Relaxed surfaces of NiAuSn8 (C222)

Miller indices refer to the conventional cell with roughly a = 6.4 Å, b = 11.5 Å, c = 6.5 Å. A slab's termination, or an adsorbate's site, needn't be the most stable one. Unless it was free, the lattice is the bulk crystal's, which may come from another functional.

A (100) slab (3 Au, 3 Ni and 24 Sn atoms), relaxed in RPBE with the first 14 atoms held:
30
Lattice="6.5939 0 0 0 11.7794 0 0 0 24.0382" pbc="T T F"
Sn 4.493 1.484 10.281
Sn 2.101 10.295 10.281
Sn 1.029 4.448 10.449
Sn 5.565 7.332 10.449
Sn 1.029 1.442 11.381
Sn 5.565 10.337 11.381
Sn 4.493 4.406 11.549
Sn 2.101 7.374 11.549
Au 3.297 0 12.569
Ni 0 5.89 12.569
Sn 2.101 4.406 13.589
Sn 4.493 7.374 13.589
Sn 5.565 1.442 13.758
Sn 1.029 10.337 13.758
Sn 5.72 1.608 7.329
Sn 0.874 10.171 7.329
Sn 2.149 1.232 8.131
Sn 5.531 4.745 8.141
Sn 1.063 7.034 8.141
Sn 4.445 10.548 8.131
Ni 0 0 9.409
Au 3.297 5.89 9.377
Sn 5.703 4.524 14.831
Sn 0.891 7.255 14.831
Sn 2.209 1.491 14.948
Sn 4.385 10.289 14.948
Ni 0 0 15.628
Au 3.297 5.89 15.613
Sn 4.58 0.918 16.956
Sn 2.014 10.861 16.956

A (100) slab (3 Au, 3 Ni and 24 Sn atoms), relaxed in RPBE with the first 18 atoms held:
30
Lattice="6.5939 0 0 0 11.7794 0 0 0 24.0382" pbc="T T F"
Sn 5.72 1.608 6.079
Sn 0.874 10.171 6.079
Sn 2.149 1.232 6.881
Sn 5.531 4.745 6.891
Sn 1.063 7.034 6.891
Sn 4.445 10.548 6.881
Au 3.297 5.89 8.127
Ni 0 0 8.159
Sn 4.493 1.484 9.031
Sn 2.101 10.295 9.031
Sn 1.029 4.448 9.199
Sn 5.565 7.332 9.199
Sn 1.029 1.442 10.131
Sn 5.565 10.337 10.131
Sn 4.493 4.406 10.299
Sn 2.101 7.374 10.299
Au 3.297 0 11.319
Ni 0 5.89 11.319
Sn 1.922 4.232 12.248
Sn 4.672 7.548 12.248
Sn 5.438 1.576 12.589
Sn 1.156 10.204 12.589
Sn 5.667 4.568 13.579
Sn 0.927 7.212 13.579
Sn 2.187 1.452 13.699
Sn 4.407 10.327 13.699
Au 3.297 5.89 14.09
Ni 0 0 14.317
Sn 4.602 0.919 15.721
Sn 1.991 10.86 15.721

A (100) slab with CH3 added as an adsorbate (3 Au, 1 C, 3 H, 3 Ni and 24 Sn atoms), relaxed in RPBE with the first 18 atoms held:
34
Lattice="6.5939 0 0 0 11.7794 0 0 0 24.0382" pbc="T T F"
Sn 4.58 0.918 5.832
Sn 2.014 10.861 5.832
Ni 0 0 7.16
Au 3.297 5.89 7.175
Sn 2.209 1.491 7.84
Sn 4.385 10.289 7.84
Sn 5.703 4.524 7.957
Sn 0.891 7.255 7.957
Sn 5.565 1.442 9.031
Sn 1.029 10.337 9.031
Sn 2.101 4.406 9.199
Sn 4.493 7.374 9.199
Au 3.297 0 10.219
Ni 0 5.89 10.219
Sn 4.493 4.406 11.239
Sn 2.101 7.374 11.239
Sn 1.029 1.442 11.408
Sn 5.565 10.337 11.408
Sn 0.915 4.466 12.401
Sn 5.647 7.354 12.406
Sn 4.429 1.45 12.498
Sn 2.104 10.295 12.515
Au 3.31 5.867 13.374
Ni 6.58 0.019 13.457
Sn 4.538 10.386 14.554
Sn 2.312 1.125 14.709
Sn 1.156 7.079 14.673
Sn 5.535 4.9 14.78
Sn 6.068 1.907 15.273
Sn 0.989 10.164 15.474
C 5.727 1.58 17.461
H 5.992 0.555 17.746
H 4.667 1.765 17.673
H 6.348 2.299 18.012

A (100) slab (3 Au, 3 Ni and 24 Sn atoms), relaxed in RPBE with the first 18 atoms held:
30
Lattice="6.5939 0 0 0 11.7794 0 0 0 24.0382" pbc="T T F"
Sn 4.58 0.918 5.832
Sn 2.014 10.861 5.832
Ni 0 0 7.16
Au 3.297 5.89 7.175
Sn 2.209 1.491 7.84
Sn 4.385 10.289 7.84
Sn 5.703 4.524 7.957
Sn 0.891 7.255 7.957
Sn 5.565 1.442 9.031
Sn 1.029 10.337 9.031
Sn 2.101 4.406 9.199
Sn 4.493 7.374 9.199
Au 3.297 0 10.219
Ni 0 5.89 10.219
Sn 4.493 4.406 11.239
Sn 2.101 7.374 11.239
Sn 1.029 1.442 11.408
Sn 5.565 10.337 11.408
Sn 0.933 4.445 12.407
Sn 5.662 7.335 12.411
Sn 4.459 1.497 12.524
Sn 2.139 10.285 12.516
Ni 0.002 -0.001 13.352
Au 3.297 5.89 13.374
Sn 2.119 1.259 14.646
Sn 4.484 10.512 14.64
Sn 5.49 4.753 14.698
Sn 1.102 7.015 14.702
Sn 5.704 1.612 15.422
Sn 0.907 10.163 15.417
